Relaxed point defects in ZnMgSe2 (I-42d)

Each is one defect in a periodic cell, named by the atoms that it adds and removes. Nearby atoms may have rearranged, and its site needn't be the most stable one. Unless it was free, the lattice is the bulk crystal's, which may come from another functional.

One Se vacancy (Mg16Se31Zn16), relaxed in HSE06:
63
Lattice="-11.6712 0 0 0 -11.6712 0 5.8356 5.8356 11.6115" pbc="T T T"
Zn -5.885 -11.655 0.03
Zn -5.86 -5.855 0.023
Zn -0.028 -5.866 0.017
Mg -2.963 -2.939 0.009
Mg -2.904 -8.723 0.058
Mg -8.741 -2.918 0.054
Mg -8.965 -8.844 0.278
Se -4.467 -10.205 1.461
Se -1.247 -7.404 1.491
Se -7.247 -7.314 1.478
Se -10.294 -4.39 1.458
Se -4.48 -4.392 1.486
Se -1.394 -1.466 1.474
Se -7.307 -1.362 1.513
Zn 0.488 -9.062 2.607
Mg -8.943 0.252 2.83
Zn -5.838 -8.743 2.923
Mg -2.851 -5.892 2.872
Mg -8.75 -5.83 2.946
Zn -5.871 -2.871 2.908
Zn 0.04 -2.93 2.92
Mg -2.901 0.059 2.936
Se 1.474 -7.411 4.335
Se -1.451 -4.295 4.34
Se -4.364 -1.524 4.344
Se 1.462 -1.473 4.318
Se -1.317 1.569 4.254
Se -4.345 -7.385 4.353
Se -7.298 -4.266 4.375
Se -7.316 1.556 4.359
Zn -2.827 -8.784 5.743
Zn 2.922 -8.719 5.821
Mg 0.011 -5.862 5.776
Mg -5.824 -5.839 5.792
Zn -2.906 -2.91 5.794
Zn 2.899 -2.876 5.803
Mg -5.844 0 5.793
Mg -0.018 0.013 5.813
Se -4.291 -4.37 7.245
Se -4.245 1.432 7.228
Se -7.36 -7.281 7.285
Se -1.535 -7.289 7.265
Se 1.501 -4.353 7.259
Se -1.537 -1.47 7.277
Se -7.381 -1.445 7.273
Se 1.54 1.468 7.272
Zn -2.899 -5.798 8.701
Zn 2.875 -5.827 8.686
Mg -5.808 -2.896 8.698
Zn -2.92 -0.035 8.746
Zn 2.901 0.008 8.729
Mg -5.812 2.87 8.674
Mg -0.005 2.918 8.724
Mg -0.054 -2.936 8.783
Se 4.359 -4.427 10.146
Se -4.368 -1.426 10.229
Se 1.456 -1.387 10.188
Se -1.469 1.38 10.185
Se 4.378 1.384 10.174
Se -4.356 4.443 10.152
Se 1.433 4.483 10.185
Se -1.581 -4.423 10.279
Zn 5.599 5.598 11.379
